Relaxed structures: amorphous Si55La25Ti20 oxide

A learned potential made each cell by melting and quenching, and DFT then relaxed it at 0 K.

A cell of the glass, with its volume free (La8O64Si19Ti7), relaxed in r2SCAN+rVV10:
98
Lattice="11.0685 0 0 0 11.0685 0 0 0 11.0685" pbc="T T T"
O 3.635 6.775 0.298
O 6.838 2.776 0.455
Ti 8.258 5.896 0.786
O 0.929 2.578 0.89
O 6.36 5.775 0.894
O 1.015 6.596 0.989
O 2.681 4.508 1.159
Si 2.545 6.112 1.255
O 3.413 10.02 1.271
La 5.139 3.638 1.598
O 9.446 7.219 1.671
O 8.827 4.483 1.929
Si 2.011 3.164 1.981
O 3.364 2.308 2.111
Si 11.033 7.246 2.058
O 4.959 8.211 2.364
O 0.515 8.762 2.417
Si 4.142 9.68 2.645
O 2.971 6.501 2.828
O 9.519 1.524 2.948
Ti 8.618 3.155 3.064
O 5.183 10.79 3.179
O 1.277 3.689 3.296
O 5.399 5.543 3.343
Si 4.523 6.897 3.259
O 6.783 3.261 3.462
O 11.007 6.483 3.477
O 2.863 9.518 3.635
O 0.638 11.066 3.642
Si 1.248 9.551 3.663
Si 10.182 0.468 3.979
O 9.32 10.119 4.152
La 9.04 7.659 4.359
O 9.41 3.713 4.661
O 3.791 4.002 4.672
O 4.549 7.556 4.719
Ti 5.612 0.506 4.808
Ti 5.769 4.228 4.831
La 1.356 5.318 4.865
O 7.872 5.857 4.931
O 0.893 8.754 5.037
O 7.311 0.517 5.114
O 5.171 2.236 5.491
O 9.987 0.956 5.554
O 2.688 1.46 5.59
Si 8.469 4.563 5.669
Si 3.643 2.769 5.752
O 5.038 10.286 5.922
O 7.416 9.049 5.971
Ti 8.725 10.586 5.965
O 7.127 3.712 6.069
Si 4.471 6.82 6.141
O 10.536 6.936 6.092
O 5.45 5.536 6.229
Si 0.193 8.365 6.452
O 2.971 6.52 6.559
Si 6.006 9.282 6.76
O 10.026 9.409 6.756
O 0.678 4.465 6.944
Si 2.133 0.862 7.05
O 3.386 3.526 7.17
O 9.12 4.702 7.151
O 5.124 7.955 7.153
O 1.43 10.525 7.188
O 1.125 2.028 7.562
O 8.468 0.396 7.701
La 9.895 2.412 7.679
O 0.933 8.019 7.86
O 3.515 0.936 7.978
Ti 1.853 3.907 8.166
O 6.298 9.992 8.178
La 6.959 5.167 8.299
O 8.214 7.203 8.398
La 10.599 6.018 8.606
Si 7.537 10.757 8.849
La 3.115 7.438 8.873
O 7.704 3.014 8.953
O 1.973 5.473 9.087
La 0.171 9.963 9.189
Si 3.817 1.625 9.403
O 5.341 6.407 9.449
O 5.137 2.593 9.522
O 0.187 3.597 9.463
O 8.541 9.707 9.546
Si 8.558 8.069 9.719
O 2.466 2.506 9.812
O 0.023 1.075 9.927
O 6.996 0.69 9.954
Si 6.735 2.286 10.013
O 10.15 7.905 10.02
O 2.36 9.478 9.977
O 8.758 5.365 10.296
O 4.084 0.444 10.447
Si 0.839 2.388 10.367
O 4.865 8.911 10.422
Si 3.686 9.98 10.762
O 7.492 7.714 10.916
Ti 5.588 7.219 10.979

A cell of the glass, with its volume free (La10O67Si19Ti7), relaxed in r2SCAN+rVV10:
103
Lattice="11.3185 0 0 0 11.3185 0 0 0 11.3185" pbc="T T T"
Si 5.447 8.445 0.016
O 5.491 6.815 0.2
O 10.098 5.403 0.467
O 3.974 8.945 0.48
O 10.247 1.22 0.668
O 10.909 7.903 0.719
O 7.779 11.271 0.786
O 6.606 8.908 1.043
La 7.791 4.303 1.211
O 2.169 0.976 1.442
Si 2.697 2.518 1.371
Si 10.196 6.652 1.557
O 4.233 2.731 1.832
O 2.402 7.216 1.817
Si 7.097 10.265 1.841
Si 3.38 8.495 1.929
O 1.804 3.701 2
O 8.677 6.638 2.081
O 5.717 5.012 2.266
Ti 10.148 1.728 2.442
Ti 1.781 5.538 2.432
O 0.022 6.227 2.624
O 2.501 9.71 2.576
O 9.245 3.223 2.672
O 5.903 10.903 2.654
O 8.223 9.519 2.807
Si 5.208 3.574 2.859
Ti 1.482 0.033 2.966
O 6.614 2.793 3.048
O 4.567 8.259 2.993
O 0.408 1.564 3.335
La 6.579 7.136 3.321
O 0.009 10.224 3.356
O 9.17 0.615 3.55
Ti 9.556 10.059 3.909
O 2.252 5.762 4.018
O 4.411 3.752 4.265
La 1.174 8.013 4.257
La 4.488 10.398 4.35
O 2.423 0.338 4.39
O 10.128 8.344 4.596
La 7.899 2.221 4.873
O 8.075 6.383 5.109
O 6.418 8.906 5.183
O 10.564 3.356 5.293
O 5.607 5.932 5.291
O 11.291 6.138 5.339
O 6.509 0.281 5.464
O 3.036 8.66 5.497
Si 5.07 4.429 5.602
O 8.767 10.237 5.605
Ti 9.584 6.985 5.715
La 0.964 1.7 5.863
Si 7.165 10.193 5.873
Si 11.151 4.662 5.979
O 6.195 3.404 6.196
O 1.303 4.213 6.555
O 0.945 9.623 6.707
O 10.136 0.78 6.814
O 2.985 1.985 6.773
O 3.951 4.72 6.752
Si 2.556 9.439 6.84
O 3.561 10.749 6.805
La 6.627 7.135 7.05
O 9.97 5.162 7.054
O 8.972 7.812 7.185
Si 2.534 4.744 7.472
O 6.986 9.817 7.451
Si 3.411 0.799 7.773
O 8.774 2.834 7.801
La 10.11 9.817 7.843
O 2.043 6.238 7.942
Si 10.076 1.779 8.085
Si 8.91 4.478 8.079
O 7.479 5.156 8.051
O 3.013 8.659 8.196
O 0.167 2.456 8.339
O 4.758 1.095 8.578
O 2.166 0.356 8.723
La 6.172 2.787 8.729
O 2.82 3.939 8.858
Si 2.738 7.297 8.98
Ti 6.974 10.241 9.239
O 4.195 6.604 9.327
O 9.855 0.795 9.387
O 7.241 0.719 9.476
O 9.616 4.514 9.523
O 8.521 9.651 9.642
O 10.762 6.908 9.682
O 5.742 8.974 9.856
O 0.113 9.583 9.973
O 5.696 4.476 10.327
Si 10.701 5.397 10.279
O 1.81 7.571 10.291
La 0.84 0.683 10.379
Si 2.322 4.14 10.367
O 0.819 4.692 10.402
Si 0.253 8.09 10.534
Si 4.722 5.693 10.617
Ti 8.564 1.032 10.863
O 7.945 2.671 10.948
O 2.462 2.67 11.039
O 3.286 5.138 11.232

A cell of the glass, with its volume free (La8O64Si19Ti7), relaxed in r2SCAN+rVV10:
98
Lattice="11.1617 0 0 0 11.1617 0 0 0 11.1617" pbc="T T T"
O 9.257 2.717 0.112
O 3.797 10.709 0.093
O 6.545 2.641 0.202
O 3.987 4.447 0.327
Si 5.268 10.096 0.364
La 1.61 5.393 0.599
O 7.677 5.995 0.826
O 6.208 0.141 0.948
Ti 10.867 2.613 0.865
Si 3.7 2.97 0.87
Si 0.202 10.365 0.921
Ti 4.836 7.044 0.974
O 3.129 7.059 0.96
O 11.156 0.752 1.278
O 1.652 9.786 1.332
O 5.18 8.875 1.415
Si 6.198 1.706 1.461
O 10.209 9.358 1.57
O 2.384 2.96 1.845
O 4.68 2.162 1.906
O 11.063 4.235 1.896
O 7.952 8.308 2.44
O 5.676 6.539 2.515
O 8.469 10.857 2.52
Ti 7.639 6.449 2.607
O 7.121 1.835 2.763
Si 9.112 9.409 2.795
Si 2.248 9.814 2.854
O 9.325 5.923 2.984
O 2.898 0.099 3.195
Si 10.712 5.157 3.198
Ti 2.691 1.919 3.421
O 0.75 6.298 3.39
O 3.122 8.525 3.394
Si 7.469 0.479 3.636
O 0.979 9.511 3.811
O 6.183 10.702 3.819
O 1.001 2.031 4.081
La 5.618 8.585 4.109
O 9.625 9.263 4.293
O 10.53 4.102 4.378
Ti 1.672 7.608 4.39
O 7.203 6.368 4.528
O 3.537 2.582 4.845
O 8.321 0.791 4.934
Si 0.25 3.045 5.21
O 2.854 6.628 5.355
La 0.486 10.94 5.717
Si 8.13 6.16 5.846
O 9.421 7.189 5.801
Si 9.021 8.781 5.758
O 7.413 8.831 5.855
O 0.99 8.368 5.986
O 10.592 1.981 6.111
O 1.231 3.843 6.174
O 8.62 4.623 6.176
O 4.722 8.185 6.274
Si 3.475 2.012 6.413
O 2.207 1.008 6.541
O 4.925 1.262 6.529
Si 3.725 6.969 6.717
O 9.709 9.818 6.79
La 8.624 0.893 7.148
O 7.48 6.376 7.348
O 4.566 5.859 7.492
Si 1.246 8.239 7.586
O 3.383 3.017 7.702
O 6.607 10.816 7.743
O 2.716 7.647 7.827
Si 5.541 0.84 7.976
Ti 8.579 4.72 8.018
La 6.312 8.418 7.982
O 1.184 9.777 8.121
La 0.917 2.997 8.241
O 0.126 7.403 8.334
O 10.827 0.716 8.383
O 8.708 2.942 8.439
O 10.275 5.063 8.536
O 6.205 2.157 8.684
O 4.266 0.268 8.825
La 4.781 4.271 9.101
Si 0.57 10.851 9.172
O 1.591 5.233 9.26
Si 0.185 6.074 9.267
O 7.379 4.904 9.564
O 1.814 0.525 9.793
O 8.256 0.605 9.881
O 7.973 7.617 9.867
Si 3.384 0.597 10.107
Ti 7.904 2.325 10.079
O 6.072 9.557 10.242
O 5.614 6.577 10.438
Si 7.255 6.283 10.458
O 11.016 10.117 10.472
O 3.629 2.118 10.629
O 0.751 3.081 10.749
O 11.022 6.443 10.784
La 8.324 9.723 10.878

A cell of the glass, with its volume free (La8O64Si19Ti7), relaxed in r2SCAN+rVV10:
98
Lattice="10.974 0 0 0 10.974 0 0 0 10.974" pbc="T T T"
Si 10.114 1.276 0.166
O 7.001 7.041 0.179
La 8.372 4.691 0.477
Si 4.509 10.294 0.559
O 0.462 9.135 0.758
O 5.777 9.345 0.924
O 4.86 0.811 1.143
O 3.104 9.894 1.217
O 1.203 4.304 1.28
O 6.095 4.469 1.335
Si 3.604 6.491 1.428
Si 6.355 7.894 1.395
O 3.397 2.872 1.645
O 2.363 7.501 1.646
Si 1.819 9.022 1.624
O 10.301 0.927 1.729
O 4.994 7.195 2.049
La 9.438 9.685 2.137
O 9.296 5.904 2.154
Si 2.412 4.001 2.318
Si 4.278 1.683 2.405
O 7.545 8.002 2.489
O 3.305 5.339 2.573
O 7.951 3.393 2.698
Si 6.398 3.861 2.815
O 1.295 9.551 3.072
O 5.477 2.51 3.162
O 3.409 0.846 3.452
Ti 8.852 6.893 3.528
O 1.834 3.487 3.701
O 7.904 10.683 3.702
La 9.571 2.075 3.787
O 10.245 8.017 3.781
O 6.034 4.889 4.028
La 4.725 7.045 4.649
O 5.298 10.546 4.647
Ti 1.038 8.826 4.713
Si 6.854 10.058 4.747
O 6.802 8.426 4.88
O 8.678 5.923 5.025
O 2.385 7.712 4.968
O 0.719 1.664 5.15
Si 1.83 2.813 5.189
O 10.019 3.718 5.228
Ti 3.728 0.347 5.267
O 3.342 2.25 5.603
O 10.61 9.949 5.641
O 2.382 10.185 5.574
O 8.667 1.459 5.792
La 5.438 3.678 6.017
Si 9.279 4.831 6.045
O 3.814 5.4 6.054
O 1.538 4.061 6.218
O 7.238 10.387 6.377
O 4.949 8.23 6.673
O 8.736 8.155 6.708
Si 7.515 0.994 6.795
O 6.109 1.721 6.766
Si 10.109 8.928 6.833
O 6.721 6.411 6.9
O 0.422 7.915 6.896
Ti 6.837 8.236 6.916
O 8.014 4.241 6.962
Si 2.617 4.955 7.028
La 10.656 1.042 7.184
O 10.229 5.479 7.22
O 4.204 10.888 7.399
La 2.898 8.713 7.505
O 1.715 1.575 7.893
O 2.036 6.178 7.904
Si 7.206 5.286 7.973
O 3.268 3.85 8.078
O 10.109 9.918 8.139
O 8.302 1.291 8.24
O 5.826 4.538 8.32
Ti 0.187 6.429 8.361
Si 2.622 2.496 8.75
O 7.009 8.619 8.737
Si 4.716 0.372 8.844
O 8.069 5.836 9.218
O 4.003 1.8 9.289
O 10.082 7.595 9.318
O 1.463 8.86 9.315
O 6.23 0.571 9.398
Si 7.515 1.514 9.679
Ti 8.166 7.834 9.822
O 0.225 5.163 9.871
Ti 10.888 9.385 9.879
O 4.2 10.223 9.927
O 10.96 0.388 10.106
O 7.145 3.016 10.097
O 1.964 3.089 10.117
La 4.874 3.982 10.349
Si 0.732 3.928 10.744
O 8.521 1.011 10.85
O 10.383 2.919 10.909
O 3.784 5.905 10.948
O 8.905 9.108 10.881

A cell of the glass, with its volume free (La10O67Si19Ti7), relaxed in r2SCAN+rVV10:
103
Lattice="11.3183 0 0 0 11.3183 0 0 0 11.3183" pbc="T T T"
O 5.33 5.939 0.191
O 9.06 7.449 0.158
O 10.496 9.998 0.186
Si 7.147 11.244 0.15
La 1.604 9.652 0.316
O 0.492 4.922 0.365
O 0.954 0.776 0.788
O 5.947 10.527 0.965
O 8.419 0.013 1.167
Si 3.348 2.293 1.386
O 4.293 3.571 1.414
O 3.93 0.767 1.501
Si 9.733 10.447 1.547
Si 9.392 7.531 1.72
O 3.783 9.38 1.761
O 9.798 4.607 1.852
Si 0.007 5.329 1.864
O 10.877 6.908 1.925
O 3.314 6.752 2.006
Si 4.722 10.742 1.976
O 7.309 4.059 2.424
O 9.329 9.046 2.364
O 0.929 9.51 2.434
O 2.171 2.446 2.475
O 10.414 0.119 2.627
La 5.285 5.225 2.583
O 8.337 6.611 2.614
Ti 0.644 1.266 2.692
Si 8.542 4.994 2.842
Si 3.685 8.079 2.82
O 0.982 4.989 3.055
O 10.974 2.565 3.287
O 5.128 7.705 3.516
O 5.07 10.744 3.532
La 8.76 1.838 3.754
O 7.849 11.003 3.847
Si 1.149 8.955 3.898
O 2.744 8.605 4.044
O 1.478 1.006 4.4
O 4.046 3.741 4.388
O 8.838 4.574 4.391
O 0.407 7.548 4.367
O 6.205 1.615 4.635
La 1.666 3.63 4.674
O 6.491 5.919 4.684
Si 6.067 7.492 4.849
Ti 6.358 11.073 4.836
O 7.167 8.637 4.942
O 0.483 9.933 5.006
La 9.29 9.626 5.108
O 10.108 0.552 5.303
O 2.476 5.946 5.41
Ti 4.97 2.68 5.488
Si 1.144 6.807 5.612
Ti 0.49 0.447 5.782
Ti 7.551 4.605 5.806
O 8.315 2.762 6.169
O 0.02 5.788 6.277
O 5.154 7.598 6.258
O 5.355 10.272 6.32
O 7.665 0.095 6.375
O 5.905 4.009 6.423
O 3.832 1.862 6.557
O 1.426 7.982 6.737
O 0.472 2.068 6.814
O 7.88 5.945 6.921
Si 8.097 1.434 7.146
Si 5.508 8.931 7.234
O 1.434 10.705 7.238
O 10.397 9.333 7.342
La 3.92 5.478 7.366
Si 0.69 9.26 7.439
O 1.817 4.446 7.665
Si 0.391 5.146 7.739
O 7.041 8.469 7.765
La 3.649 0.011 8.016
O 9.485 1.092 7.97
O 10.491 4.179 8.222
Si 7.422 6.911 8.15
O 7.015 1.91 8.296
Ti 10.779 2.312 8.311
O 4.461 9.225 8.403
O 6.07 6.322 8.846
O 0.277 6.31 8.93
O 2.881 6.7 9.028
O 0.999 8.866 9.048
O 8.722 6.927 9.059
Si 1.48 7.33 9.444
O 4.485 4.458 9.538
La 9.271 9.163 9.613
O 0.566 1.919 9.671
Ti 7.475 2.598 9.935
O 9.205 2.804 10.035
O 2.447 0.102 10.083
Si 5.754 5.279 10.115
O 7.157 4.429 10.233
O 7.545 10.436 10.152
La 9.669 5.185 10.453
Si 1.62 1.339 10.734
O 1.524 7.404 11.045
O 6.738 1.475 11.163
O 2.661 2.511 11.197
La 2.892 5.311 11.287

A cell of the glass, with its volume free (La8O66Si20Ti7), relaxed in r2SCAN+rVV10:
101
Lattice="11.2842 0 0 0 11.2842 0 0 0 11.2842" pbc="T T T"
Si 0.377 7.531 0.066
O 7.434 8.945 0.177
Si 7.754 3.69 0.304
O 9.353 3.472 0.414
O 4.884 8.437 0.37
O 10.597 8.714 0.371
O 9.774 11.159 0.387
O 1.915 7.953 0.568
O 11.219 6.245 0.941
O 0.788 3.747 1.071
O 2.044 1.255 1.439
La 10.587 1.827 1.593
O 3.178 10.174 1.566
La 3.296 3.392 1.705
O 6.888 3.393 1.652
Si 0.601 5.109 1.867
Si 5.174 8.098 1.932
Si 2.496 8.748 1.875
La 8.483 9.973 1.937
O 6.059 6.742 2.107
O 7.441 0.709 2.17
Si 3.095 0.343 2.311
O 4.509 1.152 2.321
O 2.052 5.455 2.535
O 3.687 7.861 2.558
Ti 6.331 1.973 2.716
O 5.921 9.323 2.744
O 8.537 5.757 2.87
O 1.288 8.865 2.927
O 10.801 11.123 3.121
O 10.991 5.052 3.246
Si 7.116 6.408 3.302
O 4.851 3.546 3.376
O 10.336 7.66 3.458
O 9.676 2.349 3.665
Si 9.849 6.115 3.746
O 2.433 0.072 3.77
O 7.604 7.858 3.884
Si 0.436 8.187 4.144
O 2.111 3.321 4.333
Si 6.495 9.008 4.289
O 6.957 2.297 4.404
Ti 0.719 11.046 4.37
Ti 1.846 5.105 4.451
O 6.446 5.595 4.488
O 7.515 10.224 4.659
Ti 5.003 4.556 4.808
O 1.229 6.989 4.844
Ti 8.659 2.264 5.044
O 3.497 5.634 5.014
O 0.369 9.39 5.227
O 5.372 8.539 5.257
O 9.749 5.989 5.355
O 0.426 1.095 5.625
O 0.604 4.499 5.845
La 3.236 8.246 5.962
O 8.797 0.691 6.139
Ti 1.419 2.589 6.124
O 9.336 3.556 6.168
Si 8.046 10.522 6.208
O 5.335 3.887 6.414
Si 10.344 4.797 6.352
O 2.929 1.796 6.746
O 2.887 10.393 6.683
O 9.119 9.508 6.817
O 6.653 10.512 7.043
Si 3.167 0.393 7.588
O 0.497 2.702 7.68
O 10.407 5.399 7.832
La 10.675 0.636 7.897
O 6.878 2.519 7.911
Si 5.882 3.787 7.91
O 3.249 7.334 7.904
La 10.106 7.838 8.116
O 4.658 0.408 8.277
O 6.716 5.09 8.409
Si 6.039 10.882 8.49
O 2.056 0.423 8.814
O 4.574 3.62 8.823
O 9.282 2.119 8.982
Si 7.702 1.925 9.183
O 7.233 0.369 9.278
O 8.489 6.928 9.253
O 10.53 9.984 9.309
O 2.104 4.497 9.425
O 5.705 9.577 9.4
Si 7.223 6.032 9.631
La 11.06 3.997 9.673
O 0.559 7.118 9.823
Si 3.439 3.729 9.944
La 3.217 6.762 9.893
O 5.989 7.079 9.928
O 0.336 1.778 10.42
O 7.129 2.652 10.5
Ti 1.83 0.923 10.605
O 3.192 2.29 10.65
Si 6.163 8.582 10.586
Si 10.803 10.189 10.887
O 7.481 5.182 10.987
O 3.954 4.726 11.147
O 1.063 10.582 11.158
